Relaxed point defects in Zr2AlCo3 (P4332)

Each is one defect in a periodic cell, named by the atoms that it adds and removes. Nearby atoms may have rearranged, and its site needn't be the most stable one. Unless it was free, the lattice is the bulk crystal's, which may come from another functional.

One interstitial H atom (Al8Co24HZr16, net moment 27 μB), relaxed in r2SCAN with the lattice free:
49
Lattice="-7.0672 -0.0033 -7.0719 0.0044 7.0707 -7.0729 7.075 -7.0774 -0.0111" pbc="T T T"
Al 0.888 -0.876 -11.499
Co -0.894 0.89 -11.473
Co -2.672 2.649 -11.501
Co -4.428 4.41 -11.518
Zr -3.521 0.027 -10.651
Zr -7.016 3.529 -10.594
Zr 0.015 3.503 -10.608
Co -0.887 -0.863 -9.721
Co 0.868 0.907 -9.737
Co -4.445 2.656 -9.747
Al -2.66 4.421 -9.747
Zr -1.749 1.748 -8.881
Zr 1.747 -1.782 -8.817
Co 0.884 -4.407 -7.991
Co -0.871 -2.645 -7.977
Co 4.398 -0.956 -7.965
Co -2.636 -0.881 -7.951
Al -4.415 0.885 -7.968
Al 2.642 0.89 -7.974
Co 0.876 2.678 -7.984
Co -0.87 4.439 -7.972
H 5.157 0.402 -7.438
Zr -3.581 -3.487 -7.074
Zr 3.513 -3.509 -7.075
Zr -0.039 -0.015 -7.115
Al -0.895 -4.426 -6.209
Co 0.89 -2.655 -6.222
Co -4.406 -0.893 -6.192
Co 2.645 -0.909 -6.195
Co -2.656 0.877 -6.179
Al -0.887 2.661 -6.196
Co 0.894 4.432 -6.213
Co 4.353 0.907 -6.114
Zr 1.785 -5.261 -5.303
Zr -1.8 -1.747 -5.347
Zr 5.273 -1.748 -5.328
Zr 1.793 1.803 -5.297
Co 2.642 -2.664 -4.452
Co 4.401 -4.425 -4.443
Al 0.868 -0.879 -4.442
Co -0.908 0.897 -4.41
Zr -3.517 0.034 -3.583
Co 2.627 -4.412 -2.685
Al 4.416 -2.639 -2.673
Co -0.886 -0.875 -2.664
Co 0.858 0.901 -2.663
Zr 5.316 -5.293 -1.858
Zr 1.725 -1.794 -1.779
Zr 0.029 -0.041 -0.018
